Relaxed surfaces of CsRbN10Hf4Zr4 (P2/m)

Miller indices refer to the conventional cell with roughly a = 5.7 Å, b = 3.3 Å, c = 15.0 Å, beta = 97.2°. A slab's termination, or an adsorbate's site, needn't be the most stable one. Unless it was free, the lattice is the bulk crystal's, which may come from another functional.

A (001) slab (2 Cs, 8 Hf, 20 N, 2 Rb and 8 Zr atoms), relaxed in r2SCAN with the first 20 atoms held:
40
Lattice="6.5385 0 0 3.2656 5.6646 0 0 0 31.2184" pbc="T T F"
N 4.894 2.828 12.968
N 8.167 2.83 12.97
N 6.53 5.662 12.97
N 9.796 5.66 12.968
Zr 3.264 1.886 14.34
Zr 6.532 1.885 14.338
Zr 4.896 4.718 14.338
Zr 8.166 4.718 14.34
N 1.63 0.942 15.609
N 4.899 0.942 15.609
N 3.263 3.774 15.609
N 6.532 3.774 15.609
Zr 4.899 2.83 16.879
Zr 8.169 2.831 16.88
Zr 6.532 5.663 16.88
Zr 9.801 5.663 16.879
N 6.534 1.886 18.248
N 4.898 4.719 18.248
N 3.269 1.889 18.25
N 8.171 4.721 18.25
Cs 4.896 2.829 8.209
Rb 1.625 0.941 8.339
N 3.253 1.88 10.601
N 6.539 1.88 10.602
N 4.895 4.726 10.602
N 8.163 4.716 10.629
Hf 4.896 0.929 11.49
Hf 3.25 3.778 11.49
Hf 6.539 3.778 11.491
Hf 1.627 0.94 11.576
Hf 1.633 0.944 19.642
Hf 4.903 0.955 19.728
Hf 3.276 3.771 19.728
Hf 6.526 3.771 19.728
N 0.007 0.004 20.618
N 3.26 0.004 20.617
N 1.631 2.822 20.617
N 4.901 2.832 20.59
Rb 1.636 0.943 22.88
Cs 8.169 4.719 23.009

A (001) slab (1 Cs, 4 Hf, 10 N, 1 Rb and 4 Zr atoms), relaxed in r2SCAN with the first 6 atoms held:
20
Lattice="3.2711 0 0 0 5.6615 0 0 0 28.8158" pbc="T T F"
N 1.636 2.825 12.97
N 0 5.652 12.968
Zr 1.636 0.938 14.338
Zr 0 3.77 14.34
N 0 1.883 15.609
N 1.636 4.714 15.609
Cs 0 0.005 8.236
Rb 1.636 2.829 8.551
N 1.636 0.942 10.574
N 0 3.769 10.591
Hf 0 1.88 11.615
Hf 1.636 4.718 11.598
Zr 1.636 2.825 16.944
Zr 0 5.657 16.943
N 1.636 0.939 18.14
N 0 3.769 18.139
Hf 0 1.884 19.796
Hf 1.636 4.714 19.798
N 1.636 2.826 20.513
N 0 5.658 20.513
